Relaxed point defects in La3AsS3 (P213)

Each is one defect in a periodic cell, named by the atoms that it adds and removes. Nearby atoms may have rearranged, and its site needn't be the most stable one. Unless it was free, the lattice is the bulk crystal's, which may come from another functional.

One La vacancy (As12La35S36, net moment 1 μB), relaxed in r2SCAN:
83
Lattice="8.8718 0 -8.8718 -8.8718 -8.8718 17.7437 -17.7437 -8.8718 0" pbc="T T T"
As -7.998 -8.196 -8.229
S 2.868 -2.838 -7.283
S 6.035 -1.539 -7.334
As -0.661 -3.738 -5.106
S -8.329 -9.558 -4.984
La -11.125 -10.009 -4.399
La 2.236 -3.291 -4.399
As 3.756 -0.595 -3.613
La -4.457 -6.583 -3.443
S -10.471 -7.335 -2.838
S -7.318 -6.031 -2.833
La -7.84 -8.893 -2.179
La -1.134 -4.435 -2.217
S -10.532 -10.478 -1.54
S 1.503 -2.893 -1.548
La -13.424 -11.096 -0.928
S -5.095 -8.321 -0.781
As -3.786 -5.128 -0.705
S -14.767 -8.385 -0.227
La -6.673 -5.546 -0.006
La -11.124 -7.833 0.095
S -9.52 -5.053 0.625
S -0.647 -5.081 0.632
As -8.236 -8.176 0.696
La -8.894 -11.131 1.118
La 0.092 -2.281 1.166
S -11.703 -10.476 1.546
S -14.891 -11.905 1.584
La -5.563 -8.842 2.184
La -3.305 -4.422 2.19
S -2.852 -7.297 2.804
S -11.625 -7.221 2.877
S -5.966 -5.966 2.865
La 0.01 -6.655 3.277
La -8.842 -6.629 3.339
S -8.265 -9.524 3.786
As -0.687 -3.787 3.756
La -15.555 -12.113 4.428
La -11.145 -9.952 4.37
S -12.708 -12.608 5.045
As -5.126 -9.515 5.085
S -3.805 -3.788 5.052
As -14.068 -9.445 5.289
La -4.431 -6.633 5.532
S -1.571 -7.318 5.95
S -16.169 -14.882 6.005
S -10.424 -7.317 5.977
S -7.278 -6.023 6.018
La -18.88 -13.316 6.649
La -7.769 -8.89 6.623
S -10.499 -10.479 7.247
S -16.248 -11.781 7.338
S -7.327 -11.759 7.322
La -13.329 -11.195 7.775
As -12.677 -14.138 8.193
S -5.03 -8.234 8.247
As -3.762 -5.115 8.175
La -11.11 -7.777 8.807
La -2.213 -7.755 8.841
La -15.556 -14.418 8.927
La -6.648 -5.59 8.89
S -18.416 -14.015 9.515
As -8.194 -8.208 9.516
La -8.879 -11.095 9.987
S -14.885 -11.663 10.421
S -11.766 -10.427 10.385
La -21.034 -13.32 11.089
La -12.178 -13.311 11.09
La -5.534 -8.884 11.096
S -20.508 -16.177 11.706
S -14.83 -14.67 11.811
S -5.96 -6.064 11.767
La -17.577 -15.553 12.271
As -18.418 -12.662 12.641
S -8.222 -9.525 12.609
La -15.529 -12.148 13.292
La -11.107 -9.993 13.265
S -12.637 -12.599 13.946
La -22.185 -15.449 14.323
La -7.851 -8.874 15.422
La -18.876 -13.344 15.521
S -10.473 -10.429 16.147
La -13.317 -11.087 16.598
